Relaxed structures from a DFT study of Au on Al's site in InAl7N8 (Cm)

They can include metastable forms and reference structures, such as a clean host or a free molecule. Learned potentials proposed many of the starting structures, and made any amorphous part.

A periodic cell (Al55AuIn8N64, charge -1, atomic moments summing to 0.8 μB), relaxed in r2SCAN:
128
Lattice="-10.1702 -6.3149 -0.003 10.1702 -6.3149 0.003 0.0301 -6.3149 10.9582" pbc="T T T"
N -2.964 -9.485 0.006
In 5.044 -9.485 0.001
Al -0.019 -9.44 0.026
In -10.121 -6.293 0.005
N -3.123 -6.343 0.007
In 0.011 -6.322 0.009
N 2.119 -6.279 0.013
Al 5.058 -6.327 0.045
N 7.013 -6.318 0.033
N -2.982 -3.157 0.006
Al -0.02 -3.158 0.046
N 1.927 -3.191 0.036
Al 2.526 -7.884 0.943
Al -2.533 -11.056 0.961
N -0.654 -10.924 1.03
N -0.682 -7.996 1.033
Al -7.6 -7.935 0.958
Al -2.54 -7.904 0.962
Al 7.636 -7.9 0.955
N -5.722 -7.813 1.011
N 4.417 -7.788 1.021
N -5.48 -4.923 1.018
N 4.429 -4.861 1.026
Al -2.559 -4.742 0.955
Al 2.549 -4.739 0.965
N -0.673 -4.624 1.017
N -0.654 -1.679 1.012
Au 2.496 -11.202 1.106
N -3.181 -11.069 2.77
Al -0.04 -11.017 2.804
N -8.261 -7.915 2.769
Al -5.095 -7.872 2.757
N -3.188 -7.869 2.77
Al -0.014 -7.911 2.763
N 1.902 -7.898 2.775
Al 5.076 -7.883 2.756
N 6.991 -7.882 2.766
Al 10.162 -7.905 2.759
Al -5.063 -4.767 2.794
N -3.148 -4.757 2.791
Al 5.076 -4.758 2.763
Al -0.013 -4.716 2.755
N 1.905 -4.715 2.772
N 1.794 -10.988 3.139
N -0.746 -9.447 3.544
N -5.792 -6.321 3.541
N 4.376 -6.32 3.526
N -0.702 -3.153 3.525
Al -2.499 -12.637 3.655
N -0.594 -12.644 3.676
Al 2.487 -12.626 3.686
Al -7.578 -9.472 3.655
N -5.655 -9.475 3.666
Al -2.615 -9.463 3.661
N 4.524 -9.473 3.677
Al 7.584 -9.471 3.663
Al 2.598 -9.438 3.702
Al -2.481 -6.32 3.665
N -0.566 -6.31 3.673
Al 2.484 -6.31 3.655
In -5.059 -12.626 5.474
N -2.951 -12.631 5.489
Al 0.003 -12.631 5.521
N 1.948 -12.649 5.541
In -10.145 -9.474 5.477
N -8.035 -9.469 5.482
Al -5.093 -9.474 5.518
N -3.146 -9.474 5.514
In 0.045 -9.47 5.473
Al 5.085 -9.475 5.524
N 7.036 -9.476 5.514
N 2.149 -9.444 5.535
In -5.059 -6.322 5.49
N -2.948 -6.318 5.494
Al -0.004 -6.319 5.521
N 1.949 -6.308 5.507
Al -2.517 -14.21 6.436
Al 2.572 -14.209 6.438
Al -2.512 -11.053 6.434
Al 7.652 -11.056 6.445
Al -7.604 -11.041 6.425
Al 2.562 -11.048 6.442
Al -2.519 -7.895 6.441
Al 2.576 -7.885 6.439
N -0.644 -14.097 6.494
N -0.635 -11.159 6.494
N -5.725 -10.939 6.493
N 4.445 -10.941 6.499
N -5.72 -8.013 6.499
N 4.457 -8.003 6.491
N -0.645 -7.784 6.497
N -0.642 -4.852 6.494
N -3.153 -14.233 8.24
Al 0.018 -14.194 8.235
N 1.926 -14.175 8.211
N -8.246 -11.064 8.222
Al 0.017 -11.066 8.239
N 1.927 -11.066 8.249
Al 10.177 -11.07 8.242
Al -5.063 -11.033 8.232
N -3.148 -11.036 8.242
Al 5.087 -11.041 8.242
N 7.001 -11.042 8.248
Al -5.076 -7.916 8.242
N -3.159 -7.914 8.248
Al 0.014 -7.874 8.238
N 1.922 -7.894 8.206
Al 5.109 -7.923 8.227
Al -7.537 -12.646 9.05
N -0.676 -12.63 9.003
N -5.779 -9.479 8.991
N 4.392 -9.474 9.002
N -0.692 -6.314 9.011
Al -2.477 -15.796 9.13
N -0.577 -15.791 9.123
Al 2.49 -15.766 9.127
N -5.614 -12.64 9.11
Al -2.561 -12.638 9.124
Al 2.597 -12.633 9.141
Al 7.593 -12.633 9.142
Al -2.476 -9.474 9.142
Al 2.498 -9.467 9.139
N 4.525 -12.636 9.151
N -0.553 -9.47 9.15
N 1.852 -15.539 10.844
N -8.02 -12.888 10.775
Al -5.038 -12.693 10.954
In 5.129 -9.502 10.954

A periodic cell (Al27AuIn4N32, charge +2, net moment 2 μB), relaxed in HSE06:
64
Lattice="-5.0701 6.3149 5.4776 5.0701 6.3149 -5.4776 -5.1002 6.3149 -5.4806" pbc="T T T"
Al -0.036 11.039 -8.2
Al -2.614 9.491 -7.382
N -0.735 9.469 -7.434
Al -2.525 12.626 -7.297
N -0.605 12.626 -7.288
Al -2.633 15.797 -7.297
N 1.924 6.318 -5.454
In 0.015 9.504 -5.512
N 2.108 9.463 -5.466
N -3.26 9.653 -5.549
In -5.094 12.631 -5.466
N -2.993 12.649 -5.474
N -3.176 15.782 -5.45
Al -0.043 12.632 -5.434
Al -5.122 15.786 -5.427
Au -2.591 7.881 -4.552
N -0.599 7.734 -4.468
Al 2.54 7.888 -4.518
N -5.719 7.999 -4.464
N -5.78 10.955 -4.461
Al -2.534 11.126 -4.49
N -0.668 11.143 -4.464
Al -2.545 14.212 -4.518
N -5.758 14.317 -4.468
N -5.749 17.264 -4.464
N -3.189 4.721 -2.707
Al -0.015 4.755 -2.723
N 1.896 4.773 -2.726
Al -5.176 7.914 -2.688
N 1.893 7.878 -2.716
Al -5.105 11.024 -2.731
N -3.186 11.042 -2.71
Al -0.016 11.072 -2.721
Al -5.096 14.229 -2.734
N -3.188 14.231 -2.717
Al -0.005 7.87 -2.644
N -3.23 7.933 -2.509
N -0.717 12.632 -1.96
N -0.72 6.308 -1.944
N -5.819 9.482 -1.949
Al -7.553 12.628 -1.928
Al -2.512 3.147 -1.833
N -0.599 3.16 -1.825
Al -2.589 6.261 -1.767
N -0.573 9.478 -1.808
Al -2.471 9.55 -1.77
N -5.655 12.628 -1.832
Al -2.61 12.648 -1.834
N -8.044 12.486 -0.088
Al -0.124 3.188 0.018
N -3.166 6.309 0.048
In -5.071 9.451 -0.006
N -2.97 9.483 0.028
Al -5.067 12.544 -0.018
In -0.03 12.616 -0.018
Al -2.532 7.897 0.948
Al -2.549 4.736 0.963
N -5.742 7.781 1.013
Al -7.586 10.972 0.996
N -5.728 11.143 1.009
Al -2.534 11.058 0.96
N -3.181 4.75 2.763
Al -5.094 7.88 2.751
N -3.173 7.882 2.762

A periodic cell (Al27AuIn4N32, charge +1, net moment 3 μB), relaxed in HSE06:
64
Lattice="-5.0701 6.3149 5.4776 5.0701 6.3149 -5.4776 -5.1002 6.3149 -5.4806" pbc="T T T"
Al -0.04 11.038 -8.202
Al -2.618 9.489 -7.371
N -0.737 9.469 -7.44
Al -2.526 12.62 -7.292
N -0.615 12.617 -7.282
Al -2.629 15.798 -7.292
N -3.264 9.666 -5.562
N 1.94 6.305 -5.462
In 0.02 9.508 -5.512
N 2.123 9.473 -5.478
In -5.09 12.629 -5.474
N -2.989 12.645 -5.466
Al -0.039 12.63 -5.435
Al -5.117 15.787 -5.423
N -3.17 15.773 -5.442
N -0.475 7.761 -4.473
Al 2.515 7.893 -4.515
N -5.753 8.004 -4.466
Au -2.576 7.952 -4.514
N -5.775 10.954 -4.462
Al -2.536 11.104 -4.502
N -0.668 11.152 -4.464
Al -2.549 14.207 -4.518
N -5.761 14.315 -4.467
N -5.757 17.259 -4.462
N -3.193 4.716 -2.705
Al -0.022 4.759 -2.729
N 1.888 4.77 -2.726
Al -5.179 7.906 -2.697
Al 0.012 7.876 -2.671
N 1.915 7.876 -2.69
Al -5.105 11.025 -2.73
N -3.187 11.033 -2.712
Al -0.018 11.067 -2.72
Al -5.103 14.225 -2.73
N -3.193 14.224 -2.716
N -3.267 7.915 -2.495
N -0.722 6.316 -1.95
N -0.719 12.63 -1.966
N -5.818 9.484 -1.949
Al -7.567 12.622 -1.894
Al -2.51 3.147 -1.836
N -0.601 3.159 -1.835
Al -2.599 6.271 -1.782
Al -2.479 9.516 -1.786
N -0.572 9.473 -1.802
N -5.657 12.625 -1.827
Al -2.605 12.637 -1.834
N -8.095 12.454 -0.097
Al -0.11 3.18 0.016
N -3.16 6.306 0.047
In -5.066 9.461 -0.008
N -2.963 9.482 0.025
Al -5.066 12.575 -0.002
In -0.027 12.627 -0.009
Al -2.535 7.896 0.949
Al -2.544 4.732 0.962
N -5.742 7.783 1.009
Al -7.604 10.998 0.983
Al -2.532 11.055 0.961
N -5.738 11.153 1.006
Al -5.093 7.877 2.75
N -3.18 4.745 2.757
N -3.174 7.877 2.761

A periodic cell (Al27AuIn4N32), relaxed in HSE06:
64
Lattice="-5.0701 6.3149 5.4776 5.0701 6.3149 -5.4776 -5.1002 6.3149 -5.4806" pbc="T T T"
Al -0.036 11.044 -8.193
N -0.749 9.474 -7.422
Al -2.656 9.495 -7.331
Al -2.518 12.632 -7.292
N -0.601 12.631 -7.286
Al -2.63 15.802 -7.297
N -3.351 9.682 -5.577
In -5.054 6.341 -5.488
N 1.944 6.306 -5.467
In -0.033 9.425 -5.468
N 2.076 9.457 -5.479
In -5.092 12.617 -5.452
N -2.991 12.657 -5.468
Al -0.049 12.612 -5.435
Al -5.116 15.796 -5.426
N -3.173 15.784 -5.445
Au -2.499 7.961 -4.565
Al 2.529 7.883 -4.517
N -5.756 8.002 -4.46
N -5.81 10.954 -4.452
Al -2.582 11.072 -4.525
N -0.694 11.123 -4.472
Al -2.55 14.216 -4.523
N -5.757 14.321 -4.467
N -5.728 17.283 -4.467
N -0.482 7.635 -4.402
N -3.19 4.74 -2.72
Al -0.021 4.752 -2.721
N 1.896 4.785 -2.732
Al -5.118 7.931 -2.701
N 1.915 7.88 -2.695
Al -5.108 11.025 -2.733
N -3.192 11.045 -2.711
Al -0.03 11.065 -2.725
Al -5.107 14.232 -2.726
N -3.196 14.235 -2.72
Al 0.014 7.85 -2.634
N -3.225 7.97 -2.476
N -0.713 12.629 -1.953
N -0.721 6.296 -1.918
N -5.821 9.489 -1.945
Al -7.566 12.62 -1.927
Al -2.528 3.162 -1.839
N -0.627 3.153 -1.84
Al -2.606 6.321 -1.795
Al -2.487 9.518 -1.776
N -0.568 9.473 -1.799
N -5.648 12.627 -1.839
Al -2.602 12.641 -1.837
N -8.015 12.485 -0.155
Al -0.109 3.188 0.017
N -3.174 6.307 0.049
In -5.05 9.437 -0.013
N -2.952 9.505 0.049
Al -5.057 12.532 -0.003
Al -2.571 4.726 0.947
Al -2.536 7.904 0.948
N -5.743 7.771 1.008
Al -7.589 11.026 0.955
N -5.722 11.114 1.007
Al -2.51 11.071 0.965
N -3.196 4.739 2.737
N -3.182 7.886 2.749
Al -5.101 7.876 2.75

A periodic cell (Al27AuIn4N32, charge -1, net moment 1 μB), relaxed in HSE06:
64
Lattice="-5.0701 6.3149 5.4776 5.0701 6.3149 -5.4776 -5.1002 6.3149 -5.4806" pbc="T T T"
Al -0.037 11.04 -8.2
N -0.745 9.474 -7.44
Al -2.649 9.504 -7.33
Al -2.523 12.627 -7.289
N -0.618 12.612 -7.281
Al -2.634 15.797 -7.287
N -3.338 9.758 -5.616
In -5.055 6.348 -5.475
In -0.029 9.456 -5.486
N 2.091 9.468 -5.482
In -5.086 12.615 -5.465
N -2.987 12.671 -5.46
Al -0.041 12.619 -5.437
Al -5.12 15.791 -5.43
N -3.177 15.765 -5.435
Au -2.506 8.001 -4.594
Al 2.507 7.886 -4.518
N -5.772 8.01 -4.457
N -5.8 10.957 -4.45
Al -2.574 11.076 -4.532
N -0.687 11.144 -4.468
Al -2.547 14.216 -4.519
N -5.759 14.313 -4.468
N -5.732 17.276 -4.47
N -0.391 7.697 -4.447
N -3.193 4.724 -2.709
Al -0.02 4.755 -2.727
N 1.894 4.788 -2.75
Al -5.122 7.919 -2.693
Al 0.01 7.856 -2.672
N 1.921 7.877 -2.681
Al -5.11 11.025 -2.729
N -3.193 11.038 -2.712
Al -0.03 11.062 -2.721
Al -5.11 14.226 -2.725
N -3.195 14.227 -2.714
N -3.282 7.928 -2.421
N -0.711 12.63 -1.953
N -0.723 6.302 -1.93
N -5.829 9.492 -1.942
Al -7.578 12.613 -1.881
Al -2.521 3.159 -1.832
N -0.62 3.152 -1.842
Al -2.62 6.322 -1.796
Al -2.505 9.475 -1.798
N -0.576 9.467 -1.803
N -5.655 12.625 -1.835
Al -2.597 12.629 -1.836
N -8.054 12.423 -0.13
Al -0.082 3.19 0.023
In -5.044 9.448 -0.017
N -2.947 9.497 0.048
Al -5.06 12.561 0.006
N -3.114 12.609 0.002
N -3.167 6.293 0.064
Al -2.562 4.721 0.957
N -5.736 7.78 1.008
Al -2.538 7.894 0.952
Al -7.601 11.018 0.962
N -5.726 11.124 1.004
Al -2.508 11.068 0.955
N -3.196 4.731 2.741
Al -5.095 7.875 2.753
N -3.18 7.882 2.758

A periodic cell (Al27AuIn4N32, charge -2), relaxed in HSE06:
64
Lattice="-5.0701 6.3149 5.4776 5.0701 6.3149 -5.4776 -5.1002 6.3149 -5.4806" pbc="T T T"
Al -0.027 11.037 -8.206
N -0.738 9.473 -7.457
Al -2.643 9.498 -7.332
Al -2.512 12.616 -7.276
N -0.614 12.597 -7.278
Al -2.621 15.796 -7.273
N -3.344 9.776 -5.644
In -5.04 6.365 -5.465
In -0.041 9.474 -5.495
N 2.101 9.484 -5.497
In -5.068 12.605 -5.47
Al -0.023 12.623 -5.441
N -2.971 12.657 -5.445
Al -5.105 15.792 -5.427
N -3.164 15.75 -5.423
N -0.189 7.726 -4.456
Al 2.428 7.879 -4.517
N -5.816 8.011 -4.458
Au -2.427 8.12 -4.501
N -5.787 10.955 -4.45
Al -2.557 11.04 -4.531
N -0.669 11.166 -4.464
Al -2.534 14.207 -4.517
N -5.744 14.305 -4.471
N -5.723 17.273 -4.47
N 1.9 4.786 -2.761
N -3.185 4.717 -2.711
Al -0.014 4.758 -2.737
Al -5.137 7.914 -2.705
Al 0.037 7.863 -2.681
Al -5.102 11.027 -2.728
N -3.188 11.034 -2.712
Al -0.014 11.062 -2.719
Al -5.103 14.219 -2.724
N -3.186 14.219 -2.713
N 1.954 7.871 -2.635
N -3.318 7.903 -2.389
N -0.7 12.631 -1.958
N -0.613 3.152 -1.853
N -0.714 6.306 -1.934
N -5.819 9.498 -1.938
Al -2.513 3.157 -1.833
Al -2.615 6.316 -1.801
Al -2.496 9.451 -1.827
N -0.561 9.468 -1.795
Al -7.586 12.606 -1.846
N -5.653 12.624 -1.835
Al -2.579 12.617 -1.838
N -8.077 12.414 -0.124
Al -0.078 3.174 0.026
In -5.025 9.458 -0.02
N -2.929 9.485 0.039
Al -5.051 12.576 0.009
N -3.092 12.575 -0.017
N -3.151 6.288 0.067
Al -7.608 11.037 0.945
Al -2.49 11.059 0.944
Al -2.55 4.713 0.955
N -5.721 7.787 1.002
Al -2.524 7.887 0.95
N -5.724 11.13 0.998
N -3.184 4.72 2.736
Al -5.084 7.874 2.75
N -3.17 7.876 2.752

A periodic cell (Al27AuIn4N32, net moment 2 μB), relaxed in HSE06:
64
Lattice="-5.0701 6.3149 5.4776 5.0701 6.3149 -5.4776 -5.1002 6.3149 -5.4806" pbc="T T T"
Al -0.041 11.033 -8.199
N -0.748 9.474 -7.425
Al -2.645 9.515 -7.333
Al -2.523 12.632 -7.294
N -0.609 12.623 -7.288
Al -2.63 15.792 -7.291
N -3.325 9.767 -5.569
In -5.081 6.324 -5.476
In -0.013 9.47 -5.48
N 2.094 9.47 -5.47
In -5.089 12.626 -5.47
N -2.99 12.681 -5.47
Al -0.048 12.626 -5.436
Al -5.121 15.78 -5.431
N -3.178 15.759 -5.442
Au -2.552 8.002 -4.644
N -0.428 7.705 -4.461
Al 2.52 7.884 -4.524
N -5.762 8.008 -4.473
N -5.801 10.971 -4.451
Al -2.564 11.115 -4.524
N -0.68 11.15 -4.466
Al -2.546 14.217 -4.514
N -5.757 14.312 -4.46
N -5.74 17.261 -4.468
N -3.194 4.711 -2.704
Al -0.019 4.754 -2.726
N 1.894 4.787 -2.745
Al -5.161 7.917 -2.714
Al 0.017 7.857 -2.678
N 1.922 7.879 -2.698
Al -5.108 11.031 -2.73
N -3.189 11.042 -2.712
Al -0.025 11.065 -2.722
Al -5.11 14.227 -2.716
N -3.194 14.228 -2.708
N -3.262 7.923 -2.521
N -0.71 12.628 -1.95
N -0.722 6.308 -1.938
N -5.818 9.486 -1.945
Al -7.571 12.607 -1.869
Al -2.516 3.151 -1.821
N -0.609 3.159 -1.833
Al -2.603 6.285 -1.799
Al -2.489 9.507 -1.803
N -0.576 9.465 -1.813
N -5.656 12.623 -1.823
Al -2.598 12.634 -1.832
N -8.058 12.406 -0.081
Al -0.095 3.203 0.028
N -3.171 6.313 0.045
In -5.059 9.444 -0.009
N -2.959 9.474 0.024
Al -5.055 12.551 0.01
N -3.119 12.61 0.01
Al -2.515 11.054 0.949
Al -2.562 4.732 0.961
N -5.735 7.781 1.018
Al -2.532 7.893 0.964
Al -7.594 10.978 0.979
N -5.721 11.117 1.008
N -3.191 4.738 2.756
Al -5.092 7.876 2.762
N -3.173 7.881 2.78

A periodic cell (Al27AuIn4N32, charge +1, net moment 1 μB), relaxed in HSE06:
64
Lattice="-5.0701 6.3149 5.4776 5.0701 6.3149 -5.4776 -5.1002 6.3149 -5.4806" pbc="T T T"
Al -0.03 11.051 -8.202
Al -2.609 9.479 -7.373
N -0.726 9.476 -7.444
Al -2.525 12.631 -7.291
N -0.606 12.635 -7.284
Al -2.644 15.802 -7.303
N -3.259 9.687 -5.578
N 1.922 6.327 -5.455
In -0.032 9.464 -5.494
N 2.086 9.452 -5.48
In -5.091 12.629 -5.465
N -2.991 12.645 -5.467
N -3.179 15.766 -5.452
Al -0.041 12.627 -5.431
Al -5.121 15.792 -5.428
N -0.613 7.716 -4.464
Al 2.547 7.889 -4.522
N -5.693 7.999 -4.458
N -5.781 10.946 -4.47
Al -2.538 11.1 -4.494
N -0.671 11.142 -4.47
Al -2.544 14.211 -4.525
N -5.759 14.32 -4.474
N -5.737 17.284 -4.469
Au -2.654 7.65 -4.354
N -3.185 4.744 -2.722
Al -0.022 4.76 -2.723
N 1.894 4.777 -2.712
Al -5.147 7.936 -2.662
Al -0.014 7.873 -2.661
N 1.894 7.879 -2.718
Al -5.102 11.025 -2.739
N -3.186 11.052 -2.704
Al -0.018 11.072 -2.73
Al -5.092 14.235 -2.742
N -3.186 14.24 -2.724
N -3.236 7.994 -2.414
Al -7.552 12.613 -1.962
N -0.72 12.637 -1.966
N -0.723 6.313 -1.935
N -5.833 9.498 -1.942
N -5.644 12.632 -1.855
Al -2.518 3.162 -1.839
N -0.605 3.161 -1.828
Al -2.604 6.305 -1.756
N -0.572 9.486 -1.804
Al -2.612 12.655 -1.835
Al -2.481 9.555 -1.744
N -8.012 12.444 -0.193
Al -0.088 3.184 0.014
In -5.054 9.456 -0.01
Al -5.088 12.558 -0.019
N -3.165 6.304 0.062
N -2.959 9.519 0.064
Al -2.555 4.718 0.944
Al -2.536 7.91 0.944
Al -7.589 10.984 0.949
N -5.738 7.785 1.005
N -5.724 11.137 1.006
Al -2.523 11.081 0.976
N -3.187 4.736 2.726
Al -5.092 7.884 2.745
N -3.175 7.882 2.746
In -5.045 6.306 5.438

A periodic cell (Al27AuIn4N32, charge +2, net moment 2 μB), relaxed in DD-RSH-CAM:
64
Lattice="-5.0701 6.3149 5.4776 5.0701 6.3149 -5.4776 -5.1002 6.3149 -5.4806" pbc="T T T"
Al -0.036 11.038 -8.204
Al -2.607 9.493 -7.392
N -0.733 9.469 -7.444
Al -2.53 12.622 -7.292
N -0.611 12.623 -7.29
Al -2.636 15.8 -7.294
N -3.263 9.694 -5.574
N 1.929 6.319 -5.456
In 0.01 9.514 -5.519
N 2.11 9.463 -5.467
In -5.095 12.629 -5.466
N -2.992 12.652 -5.47
Al -0.043 12.635 -5.433
Al -5.122 15.785 -5.422
N -3.176 15.781 -5.445
Au -2.584 7.841 -4.554
N -0.593 7.745 -4.482
Al 2.54 7.893 -4.517
N -5.711 8.004 -4.461
N -5.781 10.953 -4.459
Al -2.526 11.136 -4.489
N -0.666 11.151 -4.463
Al -2.542 14.211 -4.52
N -5.758 14.317 -4.467
N -5.751 17.262 -4.463
N -3.187 4.721 -2.706
Al -0.014 4.755 -2.726
N 1.896 4.772 -2.73
Al -5.188 7.915 -2.681
N 1.892 7.878 -2.713
Al -5.105 11.021 -2.732
N -3.185 11.04 -2.711
Al -0.015 11.073 -2.723
Al -5.095 14.228 -2.736
N -3.187 14.23 -2.719
Al -0.008 7.87 -2.649
N -3.248 7.928 -2.455
N -0.718 12.633 -1.966
N -0.719 6.308 -1.948
N -5.825 9.483 -1.95
Al -7.551 12.627 -1.928
Al -2.512 3.144 -1.833
N -0.602 3.16 -1.827
Al -2.585 6.254 -1.759
N -0.574 9.478 -1.808
Al -2.469 9.555 -1.761
N -5.654 12.626 -1.834
Al -2.609 12.648 -1.838
N -8.051 12.46 -0.096
Al -0.128 3.192 0.017
In -5.073 9.454 -0.007
N -2.969 9.484 0.031
Al -5.066 12.546 -0.019
In -0.038 12.614 -0.021
N -3.163 6.304 0.051
Al -2.529 7.897 0.946
Al -2.547 4.732 0.968
N -5.74 7.781 1.013
Al -7.581 10.968 0.997
N -5.726 11.147 1.009
Al -2.532 11.057 0.96
Al -5.092 7.879 2.749
N -3.182 4.751 2.764
N -3.17 7.882 2.761

A periodic cell (Al27AuIn4N32, charge +1, net moment 3 μB), relaxed in DD-RSH-CAM:
64
Lattice="-5.0701 6.3149 5.4776 5.0701 6.3149 -5.4776 -5.1002 6.3149 -5.4806" pbc="T T T"
Al -0.041 11.038 -8.202
Al -2.616 9.491 -7.378
N -0.736 9.47 -7.443
Al -2.525 12.622 -7.291
N -0.615 12.617 -7.281
Al -2.628 15.797 -7.294
N -3.271 9.688 -5.575
N 1.944 6.305 -5.462
In 0.021 9.51 -5.513
N 2.125 9.474 -5.479
In -5.093 12.631 -5.472
N -2.989 12.647 -5.467
Al -0.04 12.63 -5.432
Al -5.117 15.787 -5.42
N -3.169 15.771 -5.444
N -0.45 7.762 -4.473
Au -2.574 7.945 -4.514
Al 2.519 7.896 -4.515
N -5.751 8.007 -4.465
N -5.776 10.953 -4.461
Al -2.535 11.112 -4.501
N -0.67 11.154 -4.463
Al -2.548 14.205 -4.519
N -5.762 14.318 -4.465
N -5.758 17.257 -4.46
N -3.192 4.716 -2.706
Al -0.023 4.761 -2.731
N 1.888 4.772 -2.727
Al -5.184 7.908 -2.696
Al 0.015 7.875 -2.669
N 1.916 7.876 -2.692
Al -5.106 11.024 -2.731
N -3.187 11.034 -2.712
Al -0.019 11.067 -2.722
Al -5.103 14.226 -2.73
N -3.192 14.224 -2.717
N -3.276 7.916 -2.465
N -0.722 6.317 -1.951
N -0.719 12.63 -1.969
N -5.818 9.485 -1.949
Al -7.566 12.619 -1.903
Al -2.509 3.146 -1.836
N -0.601 3.16 -1.836
Al -2.597 6.267 -1.777
Al -2.479 9.521 -1.779
N -0.573 9.472 -1.801
N -5.657 12.624 -1.828
Al -2.603 12.638 -1.836
N -8.105 12.426 -0.115
Al -0.115 3.182 0.017
In -5.069 9.461 -0.005
N -2.964 9.483 0.028
Al -5.063 12.574 -0.001
In -0.037 12.626 -0.009
N -3.159 6.306 0.05
Al -2.543 4.73 0.962
N -5.743 7.781 1.011
Al -2.534 7.898 0.95
Al -7.602 10.992 0.984
Al -2.531 11.055 0.961
N -5.739 11.156 1.006
Al -5.094 7.876 2.749
N -3.182 4.741 2.754
N -3.174 7.878 2.761

A periodic cell (Al27AuIn4N32), relaxed in DD-RSH-CAM:
64
Lattice="-5.0701 6.3149 5.4776 5.0701 6.3149 -5.4776 -5.1002 6.3149 -5.4806" pbc="T T T"
Al -0.037 11.043 -8.195
N -0.749 9.474 -7.425
Al -2.656 9.499 -7.331
Al -2.519 12.633 -7.292
N -0.604 12.63 -7.285
Al -2.63 15.801 -7.298
N -3.348 9.69 -5.581
In -5.061 6.339 -5.488
N 1.945 6.307 -5.467
In -0.03 9.433 -5.473
N 2.08 9.458 -5.477
In -5.094 12.617 -5.453
N -2.991 12.66 -5.468
Al -0.05 12.613 -5.433
Al -5.117 15.795 -5.425
N -3.172 15.782 -5.445
Au -2.498 7.945 -4.567
Al 2.535 7.885 -4.518
N -5.752 8.005 -4.458
N -5.808 10.951 -4.451
Al -2.583 11.076 -4.529
N -0.696 11.126 -4.471
Al -2.548 14.214 -4.523
N -5.758 14.322 -4.465
N -5.729 17.28 -4.467
N -0.485 7.639 -4.407
N -3.19 4.739 -2.719
Al -0.022 4.754 -2.723
N 1.896 4.786 -2.735
Al -5.118 7.931 -2.698
N 1.911 7.881 -2.698
Al -5.109 11.023 -2.733
N -3.192 11.045 -2.712
Al -0.031 11.065 -2.726
Al -5.108 14.233 -2.727
N -3.196 14.235 -2.719
Al 0.011 7.849 -2.637
N -3.228 7.967 -2.464
N -0.713 12.629 -1.956
N -0.721 6.297 -1.921
N -5.822 9.488 -1.946
Al -7.566 12.619 -1.925
Al -2.525 3.162 -1.837
N -0.625 3.153 -1.84
Al -2.607 6.321 -1.792
Al -2.49 9.515 -1.774
N -0.571 9.472 -1.8
N -5.649 12.627 -1.839
Al -2.601 12.64 -1.839
N -8.016 12.477 -0.156
Al -0.101 3.19 0.018
In -5.053 9.438 -0.012
Al -5.057 12.533 -0.001
N -3.172 6.304 0.052
N -2.952 9.505 0.05
Al -2.566 4.724 0.95
Al -2.534 7.905 0.949
N -5.744 7.771 1.01
Al -7.587 11.024 0.956
N -5.723 11.118 1.007
Al -2.51 11.069 0.964
N -3.196 4.739 2.737
Al -5.101 7.875 2.75
N -3.182 7.887 2.75

A periodic cell (Al27AuIn4N32, charge -1, net moment 1 μB), relaxed in DD-RSH-CAM:
64
Lattice="-5.0701 6.3149 5.4776 5.0701 6.3149 -5.4776 -5.1002 6.3149 -5.4806" pbc="T T T"
Al -0.038 11.04 -8.201
N -0.745 9.474 -7.443
Al -2.65 9.509 -7.328
Al -2.524 12.629 -7.288
N -0.621 12.61 -7.28
Al -2.634 15.796 -7.288
N -3.33 9.766 -5.617
In -5.066 6.343 -5.476
In -0.023 9.465 -5.491
N 2.098 9.47 -5.482
In -5.089 12.616 -5.467
N -2.987 12.675 -5.46
Al -0.041 12.62 -5.435
Al -5.122 15.788 -5.429
N -3.176 15.763 -5.435
Au -2.514 7.967 -4.595
N -0.386 7.705 -4.457
Al 2.514 7.889 -4.52
N -5.765 8.014 -4.455
Al -2.575 11.082 -4.537
N -0.689 11.146 -4.468
Al -2.546 14.214 -4.519
N -5.76 14.314 -4.466
N -5.734 17.272 -4.469
N -5.797 10.956 -4.449
N 1.893 4.79 -2.751
N -3.193 4.723 -2.708
Al -0.021 4.758 -2.729
Al -5.121 7.92 -2.688
Al 0.009 7.856 -2.681
N 1.92 7.878 -2.684
Al -5.11 11.024 -2.729
N -3.193 11.037 -2.713
Al -0.032 11.062 -2.723
Al -5.111 14.227 -2.726
N -3.195 14.228 -2.714
N -3.292 7.928 -2.403
N -0.712 12.63 -1.957
N -0.724 6.305 -1.936
N -5.831 9.493 -1.944
Al -7.578 12.61 -1.881
Al -2.516 3.159 -1.83
N -0.617 3.153 -1.842
Al -2.622 6.325 -1.793
Al -2.51 9.471 -1.791
N -0.579 9.466 -1.805
N -5.656 12.625 -1.835
Al -2.596 12.628 -1.838
N -8.061 12.407 -0.135
Al -0.071 3.194 0.024
In -5.047 9.45 -0.017
Al -5.057 12.565 0.008
N -3.109 12.609 0.001
N -3.165 6.291 0.069
N -2.948 9.498 0.053
Al -2.557 4.72 0.958
N -5.737 7.78 1.01
Al -2.537 7.897 0.956
Al -7.599 11.014 0.963
N -5.727 11.13 1.004
Al -2.508 11.066 0.957
N -3.198 4.729 2.739
Al -5.095 7.874 2.753
N -3.18 7.883 2.761
